Relaxed surfaces of Ga2SiTe (I-42d)

Miller indices refer to the conventional cell with roughly a = 6.0 Å, c = 12.0 Å. A slab's termination, or an adsorbate's site, needn't be the most stable one. Unless it was free, the lattice is the bulk crystal's, which may come from another functional.

A (101) slab (24 Ga, 12 Si and 12 Te atoms), relaxed in r2SCAN+D3(BJ):
48
Lattice="5.8772 0 0 0 13.1559 0 0 0 30.0345" pbc="T T F"
Te 3.056 7.971 7.567
Ga 2.224 10.652 7.91
Te 4.997 2.005 8.009
Ga 4.14 12.303 8.744
Ga 2.01 5.82 8.773
Si 0.022 10.65 8.988
Si 3.115 3.603 9.139
Ga 4.894 8.496 9.441
Ga 1.386 1.955 9.693
Si 0.153 6.496 10.278
Si 2.689 0.019 10.42
Ga 4.487 4.695 10.833
Ga 1.321 11.293 10.923
Te 2.99 9.206 11.634
Te 5.867 2.642 11.873
Ga 3.991 0.71 12.33
Ga 1.188 7.294 12.321
Te 2.945 5.299 13.003
Te 5.748 11.86 13.105
Ga 1.527 3.213 14.034
Ga 4.304 9.716 13.951
Si 5.838 7.922 14.313
Si 2.915 1.303 14.368
Ga 4.666 5.95 15.002
Ga 1.728 12.492 15.032
Si 5.854 3.983 15.667
Si 2.899 10.52 15.722
Ga 4.465 2.073 16
Ga 1.366 8.725 16.083
Te 2.81 6.582 16.93
Te 0.006 13.143 17.031
Ga 1.052 4.576 17.704
Ga 4.127 11.148 17.713
Te 2.928 2.644 18.161
Te 0.051 9.236 18.401
Ga 4.26 7.149 19.112
Ga 1.549 0.591 19.201
Si 5.628 5.267 19.614
Si 3.091 11.946 19.756
Ga 4.325 3.331 20.341
Ga 1.955 9.946 20.594
Si 0.177 1.683 20.895
Si 2.961 7.792 21.047
Ga 1.201 6.139 21.291
Ga 4.948 12.622 21.261
Te 2.059 3.281 22.026
Ga 5.163 7.79 22.125
Te 0.118 10.471 22.468

A (101) slab (32 Ga, 16 Si and 16 Te atoms), relaxed in r2SCAN+D3(BJ) with the first 22 atoms held:
64
Lattice="5.8772 0 0 0 13.1559 0 0 0 35.2926" pbc="T T F"
Si 2.939 1.327 14.36
Si 0 7.905 14.36
Ga 4.701 5.932 15.017
Ga 1.762 12.51 15.017
Si 0 3.959 15.675
Si 2.939 10.537 15.675
Ga 4.408 2.117 16.07
Ga 1.469 8.695 16.07
Te 0 0.014 16.989
Te 2.939 6.592 16.989
Ga 1.176 4.619 17.646
Ga 4.115 11.197 17.646
Te 2.939 2.647 18.304
Te 0 9.224 18.304
Ga 1.469 0.543 19.223
Ga 4.408 7.121 19.223
Si 0 5.279 19.618
Si 2.939 11.857 19.618
Ga 4.701 3.306 20.275
Ga 1.762 9.884 20.275
Si 0 1.334 20.933
Si 2.939 7.912 20.933
Te 3.092 7.961 7.572
Ga 2.262 10.639 7.921
Te 5.029 2.019 8.011
Ga 2.031 5.824 8.786
Ga 4.17 12.293 8.754
Si 0.056 10.642 8.988
Si 3.142 3.612 9.142
Ga 4.922 8.492 9.454
Ga 1.421 1.955 9.687
Si 0.18 6.498 10.301
Si 2.724 0.021 10.428
Ga 4.505 4.702 10.846
Ga 1.362 11.289 10.919
Te 3.03 9.19 11.636
Te 0.014 2.643 11.859
Ga 4.03 0.711 12.337
Ga 1.211 7.294 12.349
Te 2.965 5.298 13.028
Te 5.784 11.86 13.094
Ga 4.36 9.71 13.941
Ga 1.524 3.202 14.02
Ga 4.463 12.614 21.273
Ga 1.421 6.106 21.352
Te 2.845 3.956 22.199
Te 0.026 10.518 22.265
Ga 4.15 8.523 22.944
Ga 1.091 1.95 22.956
Te 2.953 0.017 23.434
Te 0.091 6.626 23.657
Ga 4.3 4.527 24.373
Ga 1.566 11.115 24.446
Si 5.663 2.64 24.865
Si 3.119 9.319 24.992
Ga 4.36 0.706 25.606
Ga 1.984 7.324 25.839
Si 0.204 12.205 26.15
Si 2.995 5.175 26.305
Ga 1.231 3.524 26.538
Ga 4.97 9.992 26.506
Te 2.091 0.641 27.281
Ga 5.2 5.177 27.371
Te 0.153 7.855 27.721
